Relaxed structures from a DFT study of CF3 adsorbed on α-cristobalite SiO2(101) with 4.9 single silanols per nm²

They can include metastable forms and reference structures, such as a clean host or a free molecule. Learned potentials proposed many of the starting structures, and made any amorphous part.

A slab (CF3H16O64Si32, net moment 1 μB), relaxed in r2SCAN+rVV10 with the first 40 atoms held:
116
Lattice="12.8567 0 0 -2.0524 12.6918 0 0 0 25" pbc="T T F"
H 7.08 2.814 5
H 3.353 5.987 5
H -0.375 9.16 5
H 8.755 12.333 5
H 1.73 0.184 5.474
H 10.859 3.357 5.474
H 7.132 6.53 5.474
H 3.405 9.703 5.474
O 5.86 1.102 6.332
O 2.133 4.275 6.332
O 11.262 7.448 6.332
O 7.535 10.621 6.332
Si 6.589 2.542 6.355
Si 2.862 5.715 6.355
Si -0.866 8.888 6.355
Si 8.264 12.061 6.355
Si 2.254 0.294 6.843
O 9.267 0.518 6.773
Si 11.383 3.467 6.843
O 5.539 3.691 6.773
Si 7.656 6.64 6.843
O 1.812 6.864 6.773
Si 3.929 9.813 6.843
O 10.941 10.037 6.773
O 0 2.816 6.898
O 9.129 5.989 6.898
O 5.402 9.162 6.898
O 1.675 12.335 6.898
Si 5.232 0.017 7.345
O 2.383 1.84 7.29
Si 1.505 3.19 7.345
O 11.512 5.013 7.29
Si 10.634 6.363 7.345
O 7.785 8.186 7.29
Si 6.907 9.536 7.345
O 4.058 11.358 7.29
O 7.806 2.577 7.414
O 4.078 5.75 7.414
O 0.351 8.923 7.414
O 9.48 12.096 7.414
Si 9.106 1.72 7.851
O 10.408 2.674 7.864
Si 5.378 4.891 7.853
O 6.679 5.848 7.863
Si 1.651 8.064 7.854
O 2.952 9.021 7.863
Si 10.78 11.237 7.854
O -0.775 12.194 7.863
O 5.248 0.658 8.824
O 1.525 3.837 8.822
O 10.656 7.008 8.822
O 6.912 10.177 8.826
O 5.19 4.308 9.348
O 8.913 1.151 9.351
O 1.463 7.489 9.352
O 10.591 10.665 9.354
O 0.062 2.19 10.243
O 9.171 5.372 10.238
Si 4.569 0.429 10.264
Si 0.848 3.607 10.262
Si 9.972 6.78 10.259
O 5.44 8.545 10.263
Si 6.239 9.953 10.271
O 1.724 11.708 10.252
O 3.558 1.646 10.588
O -0.168 4.818 10.59
O 8.968 8.002 10.579
O 5.242 11.178 10.608
Si 9.385 1.382 10.882
Si 5.655 4.536 10.884
Si 1.926 7.71 10.891
Si 11.055 10.884 10.893
O 10.856 0.771 11.134
O 7.125 3.93 11.148
O 9.508 2.949 11.246
O 5.773 6.106 11.231
O 3.393 7.099 11.156
O -0.333 10.278 11.156
O 2.042 9.278 11.251
O -1.684 12.454 11.254
O 5.728 0.457 11.394
Si 12.404 1.144 11.374
O 2.005 3.628 11.394
Si 8.67 4.323 11.376
O 11.127 6.794 11.392
Si 4.941 7.481 11.389
O 7.405 9.968 11.393
Si 1.216 10.657 11.386
Si 3.327 2.763 11.742
Si -0.405 5.935 11.743
Si 8.727 9.105 11.742
O 8.334 0.605 11.835
O 4.598 3.759 11.833
O 0.863 6.934 11.834
O 9.991 10.114 11.841
Si 5.007 12.304 11.752
O -0.227 1.812 12.844
O 8.905 5.004 12.838
O 5.176 8.121 12.865
O 1.454 11.33 12.85
O 8.385 8.361 13.149
H 0.676 1.764 13.187
O 2.972 2.037 13.156
H 9.808 4.949 13.182
O -0.759 5.21 13.157
H 6.087 8.104 13.19
H 2.353 11.266 13.198
O 4.652 11.617 13.183
H 3.385 1.188 13.343
H -0.345 4.362 13.347
H 8.763 7.487 13.298
H 5.213 10.903 13.498
C 8.639 12.289 14.05
F 7.765 11.291 14.1
F 10.143 0.722 14.463
F 9.723 11.997 14.742

A slab (CF3H16O64Si32, net moment 1 μB), relaxed in r2SCAN+rVV10 with the first 40 atoms held:
116
Lattice="12.8567 0 0 -2.0524 12.6918 0 0 0 25" pbc="T T F"
H 7.08 2.814 5
H 3.353 5.987 5
H -0.375 9.16 5
H 8.755 12.333 5
H 1.73 0.184 5.474
H 10.859 3.357 5.474
H 7.132 6.53 5.474
H 3.405 9.703 5.474
O 5.86 1.102 6.332
O 2.133 4.275 6.332
O 11.262 7.448 6.332
O 7.535 10.621 6.332
Si 6.589 2.542 6.355
Si 2.862 5.715 6.355
Si -0.866 8.888 6.355
Si 8.264 12.061 6.355
Si 2.254 0.294 6.843
O 9.267 0.518 6.773
Si 11.383 3.467 6.843
O 5.539 3.691 6.773
Si 7.656 6.64 6.843
O 1.812 6.864 6.773
Si 3.929 9.813 6.843
O 10.941 10.037 6.773
O 0 2.816 6.898
O 9.129 5.989 6.898
O 5.402 9.162 6.898
O 1.675 12.335 6.898
Si 5.232 0.017 7.345
O 2.383 1.84 7.29
Si 1.505 3.19 7.345
O 11.512 5.013 7.29
Si 10.634 6.363 7.345
O 7.785 8.186 7.29
Si 6.907 9.536 7.345
O 4.058 11.358 7.29
O 7.806 2.577 7.414
O 4.078 5.75 7.414
O 0.351 8.923 7.414
O 9.48 12.096 7.414
Si 9.106 1.72 7.853
O 10.408 2.675 7.864
Si 5.378 4.891 7.852
O 6.679 5.848 7.863
Si 1.651 8.064 7.853
O 2.952 9.021 7.863
Si 10.78 11.238 7.853
O -0.775 12.194 7.864
O 5.246 0.662 8.822
O 1.521 3.833 8.824
O 10.661 7.008 8.821
O 6.908 10.171 8.831
O 5.189 4.307 9.347
O 1.459 7.486 9.35
O 8.92 1.153 9.355
O 10.592 10.668 9.354
O 0.06 2.18 10.247
O 9.173 5.362 10.226
O 1.727 11.703 10.245
Si 4.563 0.429 10.259
Si 0.843 3.599 10.264
Si 9.971 6.772 10.253
O 5.441 8.544 10.28
Si 6.239 9.952 10.281
O 3.548 1.642 10.584
O -0.174 4.81 10.59
O 8.96 7.991 10.567
O 5.246 11.179 10.621
Si 9.388 1.381 10.89
Si 5.653 4.533 10.883
Si 1.923 7.703 10.888
Si 11.059 10.881 10.892
O 7.125 3.928 11.146
O 3.389 7.087 11.15
O 10.854 0.767 11.154
O 5.771 6.102 11.234
O 2.044 9.271 11.248
O -0.327 10.277 11.152
O 9.509 2.95 11.254
O -1.689 12.447 11.269
O 5.721 0.46 11.387
Si 12.402 1.141 11.388
O 2.001 3.624 11.395
Si 8.669 4.322 11.371
O 11.12 6.786 11.392
Si 4.933 7.473 11.397
O 7.41 9.964 11.402
Si 1.222 10.653 11.382
Si 3.324 2.759 11.74
Si -0.41 5.928 11.741
Si 8.733 9.092 11.734
O 8.326 0.612 11.838
O 4.597 3.752 11.829
O 0.857 6.929 11.831
O 10.003 10.092 11.834
Si 4.999 12.312 11.755
O -0.218 1.823 12.849
O 8.901 5.02 12.828
O 1.462 11.326 12.845
O 5.147 8.102 12.879
O 8.404 8.337 13.14
H 0.689 1.779 13.184
O 2.972 2.031 13.154
H 9.803 4.967 13.173
O -0.762 5.202 13.156
H 6.054 8.115 13.212
H 2.364 11.264 13.191
O 4.628 11.643 13.189
H 3.389 1.183 13.339
H -0.364 4.343 13.331
H 8.748 7.444 13.261
H 5.235 11.014 13.587
F 8.335 12.355 14.1
C 8.29 11.055 14.3
F 7.071 10.678 14.689
F 9.197 10.665 15.165

A slab (CF3H16O64Si32, net moment 1 μB), relaxed in r2SCAN+rVV10 with the first 40 atoms held:
116
Lattice="12.8567 0 0 -2.0524 12.6918 0 0 0 25" pbc="T T F"
H 7.08 2.814 5
H 3.353 5.987 5
H -0.375 9.16 5
H 8.755 12.333 5
H 1.73 0.184 5.474
H 10.859 3.357 5.474
H 7.132 6.53 5.474
H 3.405 9.703 5.474
O 5.86 1.102 6.332
O 2.133 4.275 6.332
O 11.262 7.448 6.332
O 7.535 10.621 6.332
Si 6.589 2.542 6.355
Si 2.862 5.715 6.355
Si -0.866 8.888 6.355
Si 8.264 12.061 6.355
Si 2.254 0.294 6.843
O 9.267 0.518 6.773
Si 11.383 3.467 6.843
O 5.539 3.691 6.773
Si 7.656 6.64 6.843
O 1.812 6.864 6.773
Si 3.929 9.813 6.843
O 10.941 10.037 6.773
O 0 2.816 6.898
O 9.129 5.989 6.898
O 5.402 9.162 6.898
O 1.675 12.335 6.898
Si 5.232 0.017 7.345
O 2.383 1.84 7.29
Si 1.505 3.19 7.345
O 11.512 5.013 7.29
Si 10.634 6.363 7.345
O 7.785 8.186 7.29
Si 6.907 9.536 7.345
O 4.058 11.358 7.29
O 7.806 2.577 7.414
O 4.078 5.75 7.414
O 0.351 8.923 7.414
O 9.48 12.096 7.414
Si 9.106 1.72 7.85
O 10.408 2.675 7.864
Si 5.378 4.891 7.852
O 6.679 5.848 7.863
Si 1.651 8.064 7.854
O 2.952 9.021 7.863
Si 10.78 11.237 7.854
O -0.775 12.194 7.863
O 5.248 0.657 8.824
O 1.526 3.838 8.821
O 10.658 7.009 8.821
O 6.91 10.177 8.826
O 5.19 4.306 9.346
O 8.914 1.151 9.35
O 1.462 7.488 9.351
O 10.591 10.665 9.355
O 0.067 2.188 10.242
O 9.172 5.373 10.235
Si 4.571 0.428 10.265
Si 0.851 3.607 10.262
Si 9.973 6.78 10.258
O 5.44 8.546 10.268
Si 6.24 9.954 10.274
O 1.727 11.707 10.253
O 3.559 1.645 10.59
O -0.167 4.816 10.59
O 8.97 8.003 10.579
O 5.244 11.18 10.614
Si 9.389 1.384 10.88
Si 5.657 4.535 10.881
Si 1.927 7.706 10.89
Si 11.057 10.883 10.892
O 10.859 0.772 11.133
O 7.128 3.929 11.145
O 9.513 2.952 11.242
O 5.776 6.105 11.226
O 3.394 7.094 11.152
O 2.044 9.275 11.25
O -0.331 10.276 11.153
O -1.681 12.452 11.255
O 5.73 0.456 11.395
Si 12.407 1.143 11.373
O 2.008 3.629 11.393
Si 8.672 4.324 11.373
O 11.128 6.793 11.391
Si 4.941 7.477 11.389
O 7.407 9.968 11.394
Si 1.218 10.654 11.385
Si 3.33 2.763 11.742
Si -0.404 5.933 11.742
Si 8.73 9.106 11.744
O 8.338 0.61 11.835
O 4.602 3.758 11.832
O 0.864 6.931 11.834
O 9.993 10.114 11.842
Si 5.011 12.308 11.755
O -0.224 1.812 12.843
O 8.906 5.005 12.836
O 5.171 8.109 12.868
O 1.454 11.324 12.851
H 0.679 1.764 13.186
O 2.974 2.04 13.157
H 9.809 4.952 13.179
O -0.76 5.208 13.157
H 6.081 8.099 13.193
O 8.389 8.361 13.15
H 2.352 11.256 13.203
O 4.66 11.632 13.192
H 3.393 1.195 13.35
H -0.348 4.358 13.344
H 8.764 7.485 13.296
H 5.247 10.952 13.534
C 8.649 12.307 14.049
F 7.781 11.302 14.078
F 10.139 0.733 14.46
F 9.723 12.017 14.757

A slab (CF3H16O64Si32, net moment 1 μB), relaxed in r2SCAN+rVV10 with the first 40 atoms held:
116
Lattice="12.8567 0 0 -2.0524 12.6918 0 0 0 25" pbc="T T F"
H 7.08 2.814 5
H 3.353 5.987 5
H -0.375 9.16 5
H 8.755 12.333 5
H 1.73 0.184 5.474
H 10.859 3.357 5.474
H 7.132 6.53 5.474
H 3.405 9.703 5.474
O 5.86 1.102 6.332
O 2.133 4.275 6.332
O 11.262 7.448 6.332
O 7.535 10.621 6.332
Si 6.589 2.542 6.355
Si 2.862 5.715 6.355
Si -0.866 8.888 6.355
Si 8.264 12.061 6.355
Si 2.254 0.294 6.843
O 9.267 0.518 6.773
Si 11.383 3.467 6.843
O 5.539 3.691 6.773
Si 7.656 6.64 6.843
O 1.812 6.864 6.773
Si 3.929 9.813 6.843
O 10.941 10.037 6.773
O 0 2.816 6.898
O 9.129 5.989 6.898
O 5.402 9.162 6.898
O 1.675 12.335 6.898
Si 5.232 0.017 7.345
O 2.383 1.84 7.29
Si 1.505 3.19 7.345
O 11.512 5.013 7.29
Si 10.634 6.363 7.345
O 7.785 8.186 7.29
Si 6.907 9.536 7.345
O 4.058 11.358 7.29
O 7.806 2.577 7.414
O 4.078 5.75 7.414
O 0.351 8.923 7.414
O 9.48 12.096 7.414
Si 9.106 1.719 7.853
O 10.407 2.675 7.863
Si 5.378 4.892 7.853
O 6.679 5.848 7.863
Si 1.65 8.065 7.853
O 2.953 9.02 7.863
Si 10.78 11.238 7.852
O -0.775 12.194 7.863
O 5.25 0.662 8.821
O 1.523 3.832 8.823
O 10.651 7.006 8.823
O 6.915 10.175 8.826
O 8.92 1.146 9.353
O 5.189 4.316 9.351
O 1.454 7.491 9.35
O 10.594 10.666 9.352
O 0.047 2.188 10.244
O 9.173 5.362 10.239
O 1.73 11.703 10.241
Si 4.568 0.428 10.259
Si 0.841 3.601 10.262
Si 9.969 6.773 10.261
O 5.446 8.534 10.258
Si 6.24 9.946 10.27
O 3.552 1.641 10.583
O -0.17 4.817 10.585
O 8.96 7.99 10.589
O 5.236 11.166 10.604
Si 9.382 1.371 10.891
Si 5.65 4.536 10.89
Si 1.921 7.708 10.887
Si 11.059 10.888 10.889
O 3.388 7.093 11.139
O 10.85 0.762 11.159
O 7.121 3.931 11.154
O -0.328 10.283 11.153
O 9.5 2.94 11.251
O 5.765 6.105 11.252
O 2.043 9.276 11.252
O -1.683 12.456 11.253
O 5.726 0.456 11.388
Si 12.398 1.143 11.384
O 1.998 3.62 11.393
Si 8.668 4.316 11.379
O 11.125 6.79 11.394
Si 4.931 7.48 11.386
O 7.403 9.962 11.394
Si 1.221 10.658 11.38
Si 3.321 2.756 11.739
Si -0.406 5.93 11.741
Si 8.732 9.108 11.74
Si 4.998 12.292 11.747
O 8.321 0.596 11.836
O 4.591 3.753 11.831
O 0.86 6.932 11.834
O 10 10.107 11.829
O -0.219 1.821 12.846
O 8.906 4.998 12.841
O 1.462 11.339 12.841
O 5.138 8.143 12.857
H 0.689 1.781 13.177
O 2.97 2.023 13.151
H 9.811 4.952 13.177
O -0.755 5.199 13.153
H 6.037 8.134 13.21
O 8.4 8.387 13.163
H 2.368 11.289 13.178
O 4.633 11.595 13.172
H 3.363 1.16 13.319
H -0.359 4.337 13.323
H 8.78 7.517 13.328
H 5.107 10.798 13.432
F 8.038 11.34 13.995
F 6.548 10.026 14.896
C 7.602 10.809 15.119
F 8.548 10.158 15.754

A slab (CF3H16O64Si32, net moment 1 μB), relaxed in r2SCAN+rVV10 with the first 40 atoms held:
116
Lattice="12.8567 0 0 -2.0524 12.6918 0 0 0 25" pbc="T T F"
H 7.08 2.814 5
H 3.353 5.987 5
H -0.375 9.16 5
H 8.755 12.333 5
H 1.73 0.184 5.474
H 10.859 3.357 5.474
H 7.132 6.53 5.474
H 3.405 9.703 5.474
O 5.86 1.102 6.332
O 2.133 4.275 6.332
O 11.262 7.448 6.332
O 7.535 10.621 6.332
Si 6.589 2.542 6.355
Si 2.862 5.715 6.355
Si -0.866 8.888 6.355
Si 8.264 12.061 6.355
Si 2.254 0.294 6.843
O 9.267 0.518 6.773
Si 11.383 3.467 6.843
O 5.539 3.691 6.773
Si 7.656 6.64 6.843
O 1.812 6.864 6.773
Si 3.929 9.813 6.843
O 10.941 10.037 6.773
O 0 2.816 6.898
O 9.129 5.989 6.898
O 5.402 9.162 6.898
O 1.675 12.335 6.898
Si 5.232 0.017 7.345
O 2.383 1.84 7.29
Si 1.505 3.19 7.345
O 11.512 5.013 7.29
Si 10.634 6.363 7.345
O 7.785 8.186 7.29
Si 6.907 9.536 7.345
O 4.058 11.358 7.29
O 7.806 2.577 7.414
O 4.078 5.75 7.414
O 0.351 8.923 7.414
O 9.48 12.096 7.414
Si 1.646 8.064 7.848
Si 9.106 1.719 7.855
O 10.408 2.676 7.862
Si 5.377 4.891 7.852
O 6.677 5.851 7.865
O 2.955 9.012 7.867
Si 10.782 11.239 7.851
O -0.774 12.195 7.863
O 5.261 0.655 8.825
O 1.539 3.838 8.819
O 10.649 7.014 8.822
O 6.912 10.151 8.838
O 5.191 4.313 9.35
O 1.401 7.483 9.334
O 8.928 1.154 9.357
O 10.611 10.664 9.352
O 0.105 2.149 10.218
O 9.212 5.334 10.224
Si 4.615 0.392 10.277
Si 0.876 3.571 10.26
Si 10 6.747 10.269
O 5.491 8.533 10.349
Si 6.283 9.948 10.307
O 1.817 11.646 10.251
O 3.573 1.579 10.616
O -0.154 4.764 10.604
O 8.977 7.941 10.647
O 5.284 11.163 10.646
Si 9.423 1.364 10.888
Si 5.675 4.497 10.885
Si 1.92 7.654 10.854
Si -1.738 10.873 10.878
O 3.391 6.997 10.984
O 10.895 0.747 11.116
O 7.155 3.904 11.113
O -0.268 10.258 11.111
O 9.545 2.931 11.266
O 5.78 6.065 11.278
Si 4.901 7.407 11.339
O 2.089 9.207 11.258
O -1.632 12.436 11.262
O 5.776 0.441 11.399
Si 12.441 1.12 11.365
O 2.04 3.59 11.383
Si 8.696 4.298 11.367
O 11.168 6.76 11.385
O 7.48 9.973 11.396
Si 1.283 10.603 11.38
O 8.379 0.595 11.849
Si 3.351 2.717 11.751
O 4.634 3.7 11.829
Si -0.381 5.884 11.753
O 0.899 6.871 11.834
Si 8.797 9.107 11.752
O 10.074 10.085 11.828
Si 5.05 12.293 11.794
O -0.196 1.819 12.821
O 8.891 5.009 12.821
F 4.98 7.984 12.808
O 1.504 11.264 12.849
H 0.698 1.754 13.184
O 2.984 2.028 13.178
H 9.781 4.961 13.197
O -0.739 5.169 13.168
O 8.511 8.457 13.226
H 2.394 11.199 13.22
O 4.704 11.625 13.222
H -0.372 4.294 13.336
H 8.605 7.503 13.331
H 3.439 1.217 13.423
H 5.355 11.057 13.667
H 7.251 9.313 14.09
O 6.577 9.894 14.517
C 6.065 9.273 15.588
F 5.103 10.016 16.127
F 6.976 8.954 16.521

A slab (CF3H16O64Si32, net moment 1 μB), relaxed in r2SCAN+rVV10 with the first 40 atoms held:
116
Lattice="12.8567 0 0 -2.0524 12.6918 0 0 0 25" pbc="T T F"
H 7.08 2.814 5
H 3.353 5.987 5
H -0.375 9.16 5
H 8.755 12.333 5
H 1.73 0.184 5.474
H 10.859 3.357 5.474
H 7.132 6.53 5.474
H 3.405 9.703 5.474
O 5.86 1.102 6.332
O 2.133 4.275 6.332
O 11.262 7.448 6.332
O 7.535 10.621 6.332
Si 6.589 2.542 6.355
Si 2.862 5.715 6.355
Si -0.866 8.888 6.355
Si 8.264 12.061 6.355
Si 2.254 0.294 6.843
O 9.267 0.518 6.773
Si 11.383 3.467 6.843
O 5.539 3.691 6.773
Si 7.656 6.64 6.843
O 1.812 6.864 6.773
Si 3.929 9.813 6.843
O 10.941 10.037 6.773
O 0 2.816 6.898
O 9.129 5.989 6.898
O 5.402 9.162 6.898
O 1.675 12.335 6.898
Si 5.232 0.017 7.345
O 2.383 1.84 7.29
Si 1.505 3.19 7.345
O 11.512 5.013 7.29
Si 10.634 6.363 7.345
O 7.785 8.186 7.29
Si 6.907 9.536 7.345
O 4.058 11.358 7.29
O 7.806 2.577 7.414
O 4.078 5.75 7.414
O 0.351 8.923 7.414
O 9.48 12.096 7.414
Si 9.106 1.718 7.854
O 10.407 2.675 7.863
Si 5.378 4.891 7.854
O 6.679 5.848 7.864
Si 1.651 8.066 7.85
O 2.953 9.021 7.863
Si 10.78 11.237 7.852
O -0.775 12.194 7.863
O 5.255 0.662 8.821
O 1.509 3.831 8.826
O 10.649 7.004 8.824
O 6.927 10.183 8.822
O 10.592 10.653 9.347
O 8.918 1.142 9.352
O 5.188 4.319 9.354
O 1.46 7.498 9.351
O 5.465 8.535 10.243
O 1.717 11.718 10.236
Si 4.57 0.434 10.258
O 0.036 2.199 10.264
Si 0.836 3.607 10.272
O 9.178 5.362 10.252
Si 9.97 6.774 10.265
Si 6.25 9.953 10.262
O 3.566 1.656 10.578
O -0.16 4.833 10.609
O 8.96 7.992 10.589
O 5.233 11.163 10.59
Si 9.38 1.362 10.89
Si 5.652 4.537 10.892
Si 1.932 7.729 10.882
Si 11.057 10.881 10.883
O 3.401 7.118 11.137
O -0.328 10.276 11.147
O 10.847 0.751 11.155
O 7.121 3.931 11.155
O 2.054 9.296 11.245
O -1.681 12.452 11.228
O 9.496 2.931 11.25
O 5.771 6.107 11.254
O 5.724 0.448 11.392
Si 12.395 1.134 11.389
O 2.002 3.621 11.393
Si 8.67 4.31 11.385
O 11.129 6.801 11.394
Si 4.951 7.489 11.375
O 7.407 9.974 11.393
Si 1.216 10.67 11.375
Si 3.325 2.759 11.743
Si 8.73 9.109 11.742
Si 4.997 12.28 11.743
O 8.317 0.586 11.834
O 4.588 3.768 11.842
Si -0.395 5.959 11.753
O 0.879 6.953 11.835
O 10.001 10.105 11.832
O 5.179 8.158 12.845
O 1.451 11.352 12.837
O -0.227 1.771 12.865
O 8.906 4.981 12.851
O 2.984 2.013 13.149
H 0.684 1.758 13.189
H 9.805 4.915 13.2
O -0.748 5.275 13.185
H 6.084 8.111 13.184
O 8.374 8.385 13.156
H 2.354 11.298 13.179
O 4.641 11.555 13.157
H 3.356 1.136 13.293
H 8.79 7.537 13.346
H 5.055 10.707 13.346
H -0.179 4.572 13.511
F 2.389 4.957 14.067
C 3.258 5.961 14.054
F 2.685 7.081 14.443
F 4.313 5.676 14.791
